Relaxed structures from a DFT study of these cases:
- methoxo(methyl)bis(methylcyclopentadienyl)hafnium adsorbed on amorphous SiO2 with 4.1 Si-CH3 per nm²
- the reaction Hf(MeCp)2Me(OMe) → Hf(MeCp)2(OMe)* + Me* (opening one of the surface's Si-O bonds; Hf(MeCp)2Me(OMe) = methoxo(methyl)bis(methylcyclopentadienyl)hafnium) on amorphous SiO2 with 4.1 Si-CH3 per nm²

They can include metastable forms and reference structures, such as a clean host or a free molecule. Learned potentials proposed many of the starting structures, and made any amorphous part.

A slab (C20H44HfO55Si29), relaxed in r2SCAN+rVV10 with the first 34 atoms held:
149
Lattice="12.0481 0 0 -0.1842 12.0409 0 0 0 35" pbc="T T F"
H 6.495 8.504 6
H 1.397 2.37 6.221
H 5.891 4.253 6.189
H 11.44 11.547 6.236
O 0.269 11.59 6.618
O 0.771 2.226 6.933
O 8.161 3.645 7.092
H 10.634 4.226 7.212
Si 6.606 3.958 7.436
Si 6.571 8.685 7.449
Si 0.771 0.764 7.654
O 7.192 10.182 7.744
H 2.94 4.14 7.884
Si 9.444 3.98 8.027
O 5.941 2.668 8.148
O 7.549 7.546 8.092
O 5.076 8.57 8.086
O 2.237 0.405 8.21
O 6.488 5.182 8.481
O 9.145 0.083 8.704
O 11.695 0.874 8.784
O 9.067 5.368 8.81
O 3.884 10.753 8.875
O 9.703 2.679 8.951
Si 7.654 6.183 8.968
Si 7.948 10.878 9
Si 3.326 0.06 9.346
Si 10.2 1.178 9.301
Si 4.285 9.267 9.312
O 8.806 9.659 9.647
O 2.968 8.441 9.835
O 6.863 11.426 10.101
O 5.329 9.28 10.562
O 2.308 11.819 10.685
Si 2.992 4.304 9.335
O 2.982 5.899 9.476
O 4.468 1.166 9.66
Si 5.353 2.521 9.665
O 4.361 3.746 9.984
O 1.776 3.627 10.172
O 7.335 6.453 10.529
Si 2.849 7.029 10.592
O 6.514 2.636 10.805
O 10.336 1.091 10.901
Si 9.226 9.49 11.204
O 1.425 6.814 11.342
O 10.707 10.046 11.443
O 11.71 3.273 11.593
O 4.151 7.023 11.575
Si 1.281 3.337 11.69
O 9.047 7.978 11.715
Si 7.107 11.461 11.71
O 9.016 3.146 11.83
Si 10.439 2.335 11.94
Si 4.988 8.39 11.911
O 7.924 0.849 12.042
Si 7.567 2.414 12.019
Si 7.712 7.088 11.963
Si 2.029 0.318 12.133
O 8.205 10.36 12.094
O 1.978 1.952 12.218
O 0.346 11.85 12.363
O 6.428 7.956 12.512
O 1.668 4.591 12.684
Si 1.18 6.152 12.81
O 3.977 9.242 12.843
Si 11.459 10.607 12.757
O 5.89 11.235 12.751
O 8.079 5.996 13.075
O 0.334 9.356 13.207
O 2.805 11.661 13.244
O 10.735 1.769 13.411
O 7.02 2.721 13.522
O 11.733 6.193 13.451
O 1.964 7.201 13.797
Si 3.388 10.299 13.921
O 10.415 11.192 13.866
H 10.386 4.3 14.231
H 8.886 3.465 14.292
Si 1.171 8.545 14.331
Si 5.998 11.202 14.412
Si 10.291 0.649 14.499
Si 8.572 5.86 14.633
H 7.103 9.091 14.704
H 8.317 10.357 14.737
O 8.712 0.938 14.771
C 9.446 4.242 14.781
O 6.177 0.684 14.948
Si 7.331 1.814 14.881
O 2.279 9.578 14.864
O 4.568 10.651 14.942
Si 11.341 6.635 15.013
O 9.751 6.954 15.009
H 2.451 3.066 15.094
C 7.312 10.101 15.059
H 4.01 2.29 15.343
O 0.083 8.025 15.402
H 6.272 5.538 15.46
H 6.781 7.22 15.581
C 7.111 6.188 15.718
H 9.663 3.952 15.808
H 0.256 0.738 15.898
C 3.196 2.808 15.853
H 11.94 4.359 15.886
C 11.229 0.838 16.057
C -0.071 5.39 16.231
H 7.271 10.096 16.151
H 3.037 11.963 16.242
H 3.58 3.744 16.262
H 7.442 3.817 16.372
H 0.973 5.639 16.437
H 11.05 1.813 16.513
C 7.219 2.761 16.452
H 10.937 0.073 16.78
H 7.343 6.059 16.777
C 2.664 0.526 16.94
C 2.588 1.939 16.906
H 6.218 2.654 16.877
H 7.918 2.326 17.171
H 11.438 5.454 17.179
H 6.461 0.265 17.534
H 4.338 10.471 17.644
H 5.348 4.688 17.921
C 1.888 0.055 18.034
C 1.8 2.34 18.011
H 1.579 3.36 18.291
H 1.556 11.062 18.306
H 3.651 4.596 18.44
C 5.755 11.997 18.429
C 4.728 11.024 18.486
C 1.36 1.179 18.697
C 4.675 4.285 18.689
O 4.8 2.901 18.776
Hf 3.853 1.216 19.013
H 7.125 2.355 19.525
H 0.745 1.165 19.583
H 4.94 4.749 19.646
C 6.171 0.449 19.741
C 4.291 10.936 19.823
H 8.203 1.052 20.049
C 7.193 1.459 20.145
H 3.5 10.304 20.198
C 5.065 11.842 20.592
C 3.063 1.777 21.049
H 2.375 2.627 20.975
H 7.052 1.759 21.183
H 2.533 0.978 21.578
H 3.895 2.088 21.689
H 4.969 12.011 21.653

A slab (C20H44HfO55Si29), relaxed in r2SCAN+rVV10 with the first 34 atoms held:
149
Lattice="12.0481 0 0 -0.1842 12.0409 0 0 0 35" pbc="T T F"
H 6.495 8.504 6
H 1.397 2.37 6.221
H 5.891 4.253 6.189
H 11.44 11.547 6.236
O 0.269 11.59 6.618
O 0.771 2.226 6.933
O 8.161 3.645 7.092
H 10.634 4.226 7.212
Si 6.606 3.958 7.436
Si 6.571 8.685 7.449
Si 0.771 0.764 7.654
O 7.192 10.182 7.744
H 2.94 4.14 7.884
Si 9.444 3.98 8.027
O 5.941 2.668 8.148
O 7.549 7.546 8.092
O 5.076 8.57 8.086
O 2.237 0.405 8.21
O 6.488 5.182 8.481
O 9.145 0.083 8.704
O 11.695 0.874 8.784
O 9.067 5.368 8.81
O 3.884 10.753 8.875
O 9.703 2.679 8.951
Si 7.654 6.183 8.968
Si 7.948 10.878 9
Si 3.326 0.06 9.346
Si 10.2 1.178 9.301
Si 4.285 9.267 9.312
O 8.806 9.659 9.647
O 2.968 8.441 9.835
O 6.863 11.426 10.101
O 5.329 9.28 10.562
O 2.308 11.819 10.685
Si 2.992 4.304 9.335
O 2.981 5.899 9.476
O 4.468 1.166 9.66
Si 5.354 2.521 9.665
O 4.362 3.746 9.984
O 1.776 3.626 10.172
O 7.334 6.454 10.528
Si 2.849 7.029 10.593
O 6.514 2.636 10.806
O 10.337 1.092 10.901
Si 9.226 9.49 11.204
O 1.425 6.814 11.344
O 10.707 10.046 11.443
O 11.711 3.273 11.593
O 4.151 7.023 11.576
Si 1.282 3.336 11.69
O 9.047 7.978 11.714
Si 7.108 11.461 11.71
O 9.017 3.147 11.83
Si 10.439 2.335 11.939
Si 4.988 8.39 11.911
O 7.925 0.849 12.04
Si 7.567 2.414 12.019
Si 7.713 7.088 11.963
Si 2.03 0.317 12.133
O 8.205 10.36 12.094
O 1.978 1.952 12.219
O 0.347 11.85 12.363
O 6.429 7.956 12.512
O 1.669 4.591 12.684
Si 1.181 6.152 12.812
O 3.978 9.243 12.843
Si 11.461 10.606 12.757
O 5.891 11.238 12.752
O 8.078 5.996 13.074
O 0.335 9.354 13.206
O 2.806 11.661 13.244
O 10.735 1.77 13.411
O 7.022 2.719 13.522
O 11.735 6.192 13.454
O 1.966 7.2 13.798
Si 3.389 10.299 13.921
O 10.417 11.191 13.867
H 10.385 4.303 14.233
H 8.885 3.467 14.295
Si 1.172 8.544 14.331
Si 5.999 11.204 14.412
Si 10.293 0.648 14.499
Si 8.572 5.864 14.633
H 7.104 9.093 14.696
H 8.318 10.358 14.74
O 8.713 0.934 14.771
C 9.446 4.245 14.784
Si 7.335 1.813 14.881
O 2.28 9.578 14.864
O 4.57 10.651 14.942
O 6.178 0.685 14.95
Si 11.34 6.636 15.015
O 9.751 6.958 15.007
H 2.464 3.099 15.092
C 7.312 10.101 15.057
H 4.058 2.425 15.402
O 0.084 8.025 15.403
H 6.269 5.551 15.453
H 6.785 7.228 15.58
C 7.11 6.195 15.716
H 9.662 3.956 15.811
H 0.262 0.749 15.89
C 3.194 2.889 15.881
H 11.97 4.364 15.868
C 11.234 0.84 16.055
H 7.268 10.09 16.15
C -0.082 5.389 16.236
H 3.086 12.035 16.196
H 3.5 3.847 16.303
H 7.401 3.83 16.35
H 11.05 1.813 16.513
C 7.233 2.765 16.45
H 0.946 5.661 16.487
H 10.952 0.071 16.777
H 7.338 6.062 16.775
C 2.7 0.571 16.907
C 2.6 1.983 16.909
H 6.254 2.618 16.912
H 7.979 2.375 17.149
H 11.389 5.416 17.164
H 6.498 0.277 17.542
H 4.364 10.493 17.611
H 5.286 4.666 17.814
C 1.925 0.059 17.984
C 1.803 2.342 18.021
H 1.608 11.057 18.228
H 1.566 3.351 18.327
C 5.778 12.006 18.426
C 4.747 11.035 18.463
H 3.67 4.619 18.55
C 1.378 1.157 18.675
C 4.712 4.295 18.672
O 4.823 2.911 18.778
Hf 3.871 1.226 18.999
H 7.174 2.331 19.524
H 0.759 1.11 19.557
H 5.109 4.776 19.574
C 6.179 0.447 19.744
C 4.293 10.938 19.794
H 8.206 1.023 20.125
C 7.199 1.45 20.168
H 3.496 10.306 20.154
C 5.06 11.836 20.579
C 3.067 1.773 21.032
H 2.378 2.621 20.957
H 7.02 1.778 21.192
H 2.535 0.971 21.554
H 4.951 11.998 21.64
H 3.894 2.082 21.678

A slab (C20H44HfO55Si29), relaxed in r2SCAN+rVV10 with the first 34 atoms held:
149
Lattice="12.0481 0 0 -0.1842 12.0409 0 0 0 35" pbc="T T F"
H 6.495 8.504 6
H 1.397 2.37 6.221
H 5.891 4.253 6.189
H 11.44 11.547 6.236
O 0.269 11.59 6.618
O 0.771 2.226 6.933
O 8.161 3.645 7.092
H 10.634 4.226 7.212
Si 6.606 3.958 7.436
Si 6.571 8.685 7.449
Si 0.771 0.764 7.654
O 7.192 10.182 7.744
H 2.94 4.14 7.884
Si 9.444 3.98 8.027
O 5.941 2.668 8.148
O 7.549 7.546 8.092
O 5.076 8.57 8.086
O 2.237 0.405 8.21
O 6.488 5.182 8.481
O 9.145 0.083 8.704
O 11.695 0.874 8.784
O 9.067 5.368 8.81
O 3.884 10.753 8.875
O 9.703 2.679 8.951
Si 7.654 6.183 8.968
Si 7.948 10.878 9
Si 3.326 0.06 9.346
Si 10.2 1.178 9.301
Si 4.285 9.267 9.312
O 8.806 9.659 9.647
O 2.968 8.441 9.835
O 6.863 11.426 10.101
O 5.329 9.28 10.562
O 2.308 11.819 10.685
Si 2.993 4.305 9.335
O 2.986 5.9 9.477
O 4.469 1.165 9.66
Si 5.354 2.52 9.665
O 4.362 3.745 9.985
O 1.777 3.629 10.173
O 7.333 6.455 10.528
Si 2.851 7.03 10.593
O 6.514 2.634 10.807
O 10.334 1.087 10.901
Si 9.227 9.487 11.203
O 1.426 6.816 11.342
O 10.709 10.042 11.437
O 11.71 3.269 11.59
O 4.151 7.027 11.579
Si 1.281 3.337 11.691
O 9.046 7.976 11.716
Si 7.108 11.458 11.71
O 9.018 3.143 11.826
Si 10.44 2.33 11.937
Si 4.987 8.393 11.914
O 7.92 0.847 12.048
Si 7.568 2.413 12.019
Si 7.71 7.087 11.964
Si 2.029 0.319 12.133
O 8.208 10.361 12.093
O 1.98 1.954 12.218
O 0.343 11.855 12.357
O 6.429 7.958 12.513
O 1.66 4.593 12.685
Si 11.463 10.607 12.749
Si 1.175 6.156 12.809
O 5.891 11.229 12.75
O 3.979 9.245 12.851
O 8.071 5.989 13.07
O 0.345 9.36 13.194
O 2.802 11.661 13.245
O 10.737 1.763 13.407
O 11.725 6.206 13.441
O 7.031 2.724 13.526
O 1.959 7.201 13.801
Si 3.386 10.302 13.928
O 10.415 11.185 13.859
H 10.404 4.312 14.163
H 8.928 3.439 14.283
Si 1.168 8.549 14.328
Si 5.998 11.197 14.41
Si 10.3 0.642 14.497
Si 8.577 5.836 14.623
C 9.485 4.234 14.745
H 7.086 9.078 14.744
H 8.313 10.334 14.716
O 8.723 0.939 14.783
O 6.185 0.681 14.943
Si 7.34 1.811 14.879
O 2.277 9.578 14.869
O 4.567 10.658 14.947
Si 11.332 6.644 15.004
O 9.739 6.947 15.005
H 2.479 3.292 15.07
C 7.311 10.097 15.063
H 4.021 2.472 15.283
O 0.066 8.039 15.39
H 6.317 5.399 15.495
H 6.723 7.113 15.572
C 7.117 6.106 15.724
C 3.218 2.986 15.816
H 9.748 3.953 15.763
H -0.054 4.378 15.847
H 0.28 0.728 15.868
C 11.254 0.819 16.045
C -0.071 5.401 16.219
H 7.293 10.124 16.155
H 3.379 0.089 16.278
H 3.624 3.89 16.275
H 11.079 1.788 16.515
C 7.2 2.74 16.456
H 7.73 3.683 16.507
H 0.954 5.685 16.468
H 6.148 2.921 16.689
H 10.977 0.043 16.762
C 2.599 2.093 16.84
H 7.375 6.008 16.78
C 2.757 0.686 16.928
H 11.403 5.416 17.149
H 7.595 2.091 17.243
H 6.094 0.226 17.415
C 1.747 2.483 17.899
C 1.962 0.21 18.005
H 1.479 3.5 18.144
H 4.075 10.546 18.307
H 1.673 11.222 18.312
C 5.758 0.139 18.438
H 5.534 5.1 18.358
C 1.347 1.323 18.61
O 4.606 3.3 18.674
C 4.603 11.268 18.911
Hf 3.821 1.554 19.021
C 5.509 4.276 19.081
H 6.529 3.879 19.172
C 6.198 0.909 19.547
H 0.696 1.302 19.469
H 6.94 1.694 19.523
H 5.219 4.689 20.055
C 4.41 11.513 20.286
C 5.487 0.501 20.693
H 2.161 2.952 20.818
H 3.714 11 20.935
C 2.933 2.194 20.986
H 2.487 1.403 21.598
H 3.715 2.664 21.593
C 5.714 0.97 22.091
H 6.049 2.008 22.116
H 6.485 0.362 22.571
H 4.808 0.893 22.691

A slab (C20H44HfO55Si29), relaxed in r2SCAN+rVV10 with the first 34 atoms held:
149
Lattice="12.0481 0 0 -0.1842 12.0409 0 0 0 35" pbc="T T F"
H 6.495 8.504 6
H 1.397 2.37 6.221
H 5.891 4.253 6.189
H 11.44 11.547 6.236
O 0.269 11.59 6.618
O 0.771 2.226 6.933
O 8.161 3.645 7.092
H 10.634 4.226 7.212
Si 6.606 3.958 7.436
Si 6.571 8.685 7.449
Si 0.771 0.764 7.654
O 7.192 10.182 7.744
H 2.94 4.14 7.884
Si 9.444 3.98 8.027
O 5.941 2.668 8.148
O 7.549 7.546 8.092
O 5.076 8.57 8.086
O 2.237 0.405 8.21
O 6.488 5.182 8.481
O 9.145 0.083 8.704
O 11.695 0.874 8.784
O 9.067 5.368 8.81
O 3.884 10.753 8.875
O 9.703 2.679 8.951
Si 7.654 6.183 8.968
Si 7.948 10.878 9
Si 3.326 0.06 9.346
Si 10.2 1.178 9.301
Si 4.285 9.267 9.312
O 8.806 9.659 9.647
O 2.968 8.441 9.835
O 6.863 11.426 10.101
O 5.329 9.28 10.562
O 2.308 11.819 10.685
Si 2.996 4.306 9.335
O 2.988 5.9 9.48
O 4.469 1.165 9.659
Si 5.356 2.519 9.667
O 4.364 3.744 9.985
O 1.777 3.632 10.172
O 7.331 6.458 10.526
Si 2.852 7.031 10.595
O 6.512 2.626 10.815
O 10.332 1.084 10.901
Si 9.223 9.486 11.204
O 1.425 6.82 11.342
O 10.703 10.047 11.437
O 11.71 3.267 11.587
O 4.149 7.029 11.583
Si 1.281 3.34 11.689
O 9.046 7.976 11.717
Si 7.105 11.457 11.71
O 9.018 3.142 11.818
Si 10.439 2.33 11.934
Si 4.987 8.396 11.917
Si 7.571 2.412 12.027
Si 7.71 7.084 11.964
Si 2.022 0.323 12.128
O 7.919 0.843 12.065
O 8.206 10.36 12.093
O 1.98 1.957 12.214
O 0.331 11.87 12.346
O 6.429 7.957 12.515
O 1.655 4.596 12.684
Si 11.459 10.618 12.743
O 5.883 11.221 12.741
Si 1.171 6.157 12.807
O 3.973 9.247 12.852
O 8.08 5.979 13.058
O 0.354 9.377 13.18
O 2.782 11.659 13.246
O 10.73 1.765 13.406
O 11.72 6.208 13.438
O 7.057 2.732 13.539
O 1.951 7.203 13.802
Si 3.38 10.307 13.928
O 10.417 11.191 13.865
H 10.425 4.303 14.172
H 8.955 3.42 14.296
Si 1.163 8.558 14.315
Si 5.994 11.202 14.401
Si 10.312 0.649 14.505
Si 8.573 5.817 14.615
C 9.502 4.228 14.747
H 8.299 10.309 14.665
O 8.748 0.958 14.841
H 7.058 9.072 14.811
O 6.198 0.684 14.92
Si 7.346 1.814 14.895
O 2.274 9.576 14.873
O 4.56 10.673 14.939
Si 11.319 6.652 14.997
O 9.726 6.943 15
C 7.308 10.105 15.06
H 6.298 5.377 15.411
O 0.048 8.057 15.369
H 6.72 7.071 15.586
C 7.105 6.055 15.696
H 0.341 0.704 15.801
H 9.757 3.965 15.772
H 11.962 4.402 15.89
C 11.326 0.823 16.025
H 7.335 10.194 16.149
C -0.072 5.434 16.232
H 0.966 5.701 16.449
H 11.181 1.8 16.49
C 7.135 2.739 16.468
H 6.132 3.17 16.504
H 2.951 7.138 16.468
H 4.854 8.999 16.561
H 7.852 3.527 16.67
H 11.056 0.057 16.756
H 7.318 5.906 16.756
H 11.426 5.497 17.174
C 3.767 7.164 17.174
C 4.793 8.136 17.208
H 7.199 2.002 17.274
H 0.793 7.937 17.644
H 1.04 10.633 17.569
H 5.18 11.019 17.603
H 7.716 8.382 17.889
H 3.736 11.991 17.905
C 4.024 6.224 18.203
C 5.684 7.815 18.259
H 3.43 5.354 18.438
C 4.484 11.348 18.386
C 6.93 8.549 18.633
C 0.842 10.689 18.641
C 1.041 8.105 18.681
H 6.766 9.626 18.704
H 11.848 10.992 18.774
C 5.2 6.632 18.87
O 3.879 10.276 19.028
H 1.475 11.469 19.065
H 5.042 11.956 19.109
Hf 3.446 8.413 19.312
C 1.093 9.376 19.304
H 1.317 6.046 19.505
H 7.31 8.208 19.596
H 5.653 6.141 19.719
C 1.302 7.113 19.665
C 1.439 9.167 20.656
C 1.56 7.772 20.882
H 5.552 8.46 21.203
C 4.49 8.212 21.302
H 1.614 9.944 21.386
H 4.433 7.22 21.76
H 1.824 7.305 21.817
H 4.057 8.919 22.017

A slab (C20H44HfO55Si29), relaxed in r2SCAN+rVV10 with the first 34 atoms held:
149
Lattice="12.0481 0 0 -0.1842 12.0409 0 0 0 35" pbc="T T F"
H 6.495 8.504 6
H 1.397 2.37 6.221
H 5.891 4.253 6.189
H 11.44 11.547 6.236
O 0.269 11.59 6.618
O 0.771 2.226 6.933
O 8.161 3.645 7.092
H 10.634 4.226 7.212
Si 6.606 3.958 7.436
Si 6.571 8.685 7.449
Si 0.771 0.764 7.654
O 7.192 10.182 7.744
H 2.94 4.14 7.884
Si 9.444 3.98 8.027
O 5.941 2.668 8.148
O 7.549 7.546 8.092
O 5.076 8.57 8.086
O 2.237 0.405 8.21
O 6.488 5.182 8.481
O 9.145 0.083 8.704
O 11.695 0.874 8.784
O 9.067 5.368 8.81
O 3.884 10.753 8.875
O 9.703 2.679 8.951
Si 7.654 6.183 8.968
Si 7.948 10.878 9
Si 3.326 0.06 9.346
Si 10.2 1.178 9.301
Si 4.285 9.267 9.312
O 8.806 9.659 9.647
O 2.968 8.441 9.835
O 6.863 11.426 10.101
O 5.329 9.28 10.562
O 2.308 11.819 10.685
Si 2.993 4.305 9.335
O 2.988 5.9 9.478
O 4.469 1.165 9.66
Si 5.354 2.52 9.665
O 4.362 3.744 9.985
O 1.775 3.632 10.173
O 7.332 6.458 10.527
Si 2.853 7.03 10.594
O 6.513 2.635 10.808
O 10.332 1.083 10.901
Si 9.228 9.488 11.203
O 1.427 6.815 11.34
O 10.712 10.041 11.433
O 11.71 3.265 11.59
O 4.153 7.028 11.579
Si 1.28 3.337 11.69
O 9.045 7.978 11.718
Si 7.106 11.457 11.711
O 9.019 3.141 11.82
Si 10.439 2.327 11.937
Si 4.986 8.397 11.916
Si 7.568 2.416 12.021
Si 7.708 7.09 11.964
Si 2.028 0.319 12.132
O 7.911 0.847 12.057
O 8.214 10.365 12.092
O 1.98 1.955 12.217
O 0.341 11.857 12.356
O 6.428 7.961 12.516
O 1.655 4.593 12.687
Si 11.462 10.607 12.746
O 5.889 11.211 12.747
Si 1.174 6.157 12.807
O 3.971 9.246 12.849
O 8.07 5.989 13.068
O 0.345 9.361 13.191
O 2.798 11.663 13.248
O 10.733 1.76 13.408
O 11.722 6.209 13.435
O 7.044 2.739 13.528
O 1.955 7.198 13.805
Si 3.384 10.304 13.929
O 10.413 11.182 13.856
H 10.409 4.315 14.15
H 8.938 3.434 14.281
Si 1.167 8.551 14.326
Si 5.994 11.202 14.409
Si 10.296 0.637 14.496
Si 8.577 5.83 14.619
C 9.493 4.233 14.737
H 8.306 10.323 14.695
O 8.724 0.941 14.797
H 7.065 9.086 14.823
O 6.173 0.696 14.906
Si 7.337 1.813 14.879
O 2.273 9.58 14.868
O 4.565 10.66 14.946
H 2.456 3.147 15.03
Si 11.33 6.647 14.997
O 9.736 6.945 15.007
C 7.312 10.118 15.08
H 4.015 2.371 15.288
O 0.062 8.041 15.387
H 6.328 5.371 15.503
H 6.709 7.091 15.563
C 7.119 6.091 15.722
C 3.2 2.894 15.791
H 9.762 3.954 15.754
H 11.98 4.38 15.847
H 0.286 0.694 15.863
C 11.262 0.807 16.041
H 3.588 3.83 16.199
C -0.063 5.406 16.209
H 7.321 10.207 16.169
H 3.466 0.041 16.438
H 0.972 5.68 16.43
H 11.104 1.783 16.503
C 7.173 2.736 16.455
H 6.139 3.065 16.579
H 7.83 3.589 16.581
H 10.97 0.043 16.765
H 7.383 6.005 16.777
C 2.601 2.04 16.859
C 2.807 0.654 17.033
H 11.432 5.441 17.151
H 7.365 2.025 17.263
H 5.593 0.432 17.423
C 1.705 2.459 17.878
H 1.357 3.471 18.03
C 2.02 0.209 18.126
H 4.715 5.388 18.159
C 5.369 0.299 18.485
H 6.272 4.605 18.48
H 1.783 11.236 18.494
C 1.327 1.324 18.638
O 4.638 3.378 18.58
H 4.89 11.292 18.615
C 5.214 4.626 18.77
H 6.3 0.445 19.044
Hf 3.756 1.742 19.129
H 0.64 1.32 19.469
H 5.159 4.946 19.819
H 6.676 3.137 20.768
H 7.057 1.431 21.013
H 4.819 11.745 21.22
C 4.439 0.622 21.288
C 3.032 0.733 21.299
H 2.143 11.957 21.254
C 4.999 1.923 21.351
C 2.709 2.112 21.363
C 6.453 2.261 21.38
H 1.718 2.537 21.389
C 3.921 2.836 21.406
H 4.008 3.912 21.443
H 6.779 2.48 22.401

A slab (C20H44HfO55Si29), relaxed in r2SCAN+rVV10 with the first 34 atoms held:
149
Lattice="12.0481 0 0 -0.1842 12.0409 0 0 0 35" pbc="T T F"
H 6.495 8.504 6
H 1.397 2.37 6.221
H 5.891 4.253 6.189
H 11.44 11.547 6.236
O 0.269 11.59 6.618
O 0.771 2.226 6.933
O 8.161 3.645 7.092
H 10.634 4.226 7.212
Si 6.606 3.958 7.436
Si 6.571 8.685 7.449
Si 0.771 0.764 7.654
O 7.192 10.182 7.744
H 2.94 4.14 7.884
Si 9.444 3.98 8.027
O 5.941 2.668 8.148
O 7.549 7.546 8.092
O 5.076 8.57 8.086
O 2.237 0.405 8.21
O 6.488 5.182 8.481
O 9.145 0.083 8.704
O 11.695 0.874 8.784
O 9.067 5.368 8.81
O 3.884 10.753 8.875
O 9.703 2.679 8.951
Si 7.654 6.183 8.968
Si 7.948 10.878 9
Si 3.326 0.06 9.346
Si 10.2 1.178 9.301
Si 4.285 9.267 9.312
O 8.806 9.659 9.647
O 2.968 8.441 9.835
O 6.863 11.426 10.101
O 5.329 9.28 10.562
O 2.308 11.819 10.685
Si 2.993 4.305 9.335
O 2.982 5.899 9.478
O 4.468 1.166 9.659
Si 5.354 2.52 9.665
O 4.364 3.746 9.984
O 1.778 3.626 10.173
O 7.334 6.452 10.529
Si 2.847 7.03 10.594
O 6.514 2.629 10.807
O 10.337 1.094 10.901
Si 9.227 9.487 11.204
O 1.422 6.814 11.343
O 10.708 10.045 11.443
O 11.711 3.276 11.59
O 4.149 7.025 11.578
Si 1.283 3.337 11.691
O 9.046 7.976 11.714
Si 7.11 11.459 11.708
O 9.013 3.148 11.829
Si 10.438 2.34 11.936
Si 4.984 8.393 11.912
O 7.93 0.844 12.046
Si 7.568 2.409 12.019
Si 7.709 7.089 11.963
Si 2.031 0.318 12.134
O 8.206 10.357 12.093
O 1.978 1.952 12.219
O 0.347 11.85 12.363
O 6.426 7.959 12.511
O 1.669 4.592 12.684
O 5.889 11.232 12.743
Si 1.179 6.153 12.812
O 3.975 9.245 12.847
Si 11.46 10.608 12.757
O 8.07 6.001 13.081
O 0.332 9.356 13.209
O 2.807 11.661 13.246
O 10.729 1.779 13.41
O 7.024 2.709 13.524
O 11.733 6.189 13.456
O 1.963 7.202 13.798
Si 3.388 10.301 13.929
O 10.415 11.197 13.863
H 8.849 3.485 14.31
H 10.363 4.294 14.273
Si 1.171 8.546 14.333
Si 6.003 11.189 14.4
Si 10.304 0.655 14.5
Si 8.561 5.88 14.641
H 7.129 9.086 14.658
H 8.328 10.364 14.723
O 8.728 0.943 14.797
C 9.414 4.253 14.809
O 6.19 0.668 14.946
Si 7.338 1.804 14.884
O 2.277 9.58 14.869
O 4.577 10.646 14.944
Si 11.337 6.638 15.015
O 9.749 6.968 15.003
C 7.324 10.09 15.035
H 2.689 3.744 15.342
O 0.084 8.025 15.404
H 4.256 2.969 15.525
H 6.238 5.646 15.454
H 6.837 7.29 15.641
C 7.112 6.238 15.733
H 0.305 0.769 15.835
H 9.609 3.965 15.84
H 11.933 4.364 15.893
C 11.282 0.845 16.033
H 3.67 0.437 16.114
C 3.403 3.363 16.079
H 7.281 10.064 16.127
C 11.953 5.394 16.243
H 7.161 3.847 16.294
C 7.195 2.774 16.441
H 11.104 1.815 16.502
H 0.941 5.648 16.479
H 3.741 4.204 16.688
H 11.03 0.07 16.76
C 2.996 0.907 16.814
H 7.34 6.055 16.785
C 2.774 2.303 16.923
H 6.277 2.484 16.956
H 8.036 2.551 17.1
H 11.388 5.449 17.177
H 5.715 11.916 17.359
C 2.164 0.245 17.757
H 1.896 11.218 17.889
C 1.848 2.498 17.972
H 1.517 3.456 18.346
H 5.734 4.934 18.446
C 5.512 11.982 18.417
C 1.465 1.23 18.48
H 3.966 10.411 18.731
O 4.672 3.269 18.998
Hf 3.891 1.497 19.091
H 7.061 1.564 19.095
C 4.585 11.192 19.142
C 6.314 0.823 19.336
H 0.765 1.056 19.282
C 5.651 4.214 19.27
H 6.639 3.754 19.414
H 5.403 4.772 20.181
C 4.613 11.618 20.487
C 5.76 0.612 20.616
H 2.118 2.661 20.944
C 2.82 1.827 21.048
H 4.008 11.231 21.292
H 2.247 0.968 21.414
H 6.231 2.392 21.733
H 3.529 2.098 21.836
C 6.156 1.312 21.875
H 7.13 0.958 22.221
H 5.436 1.127 22.671
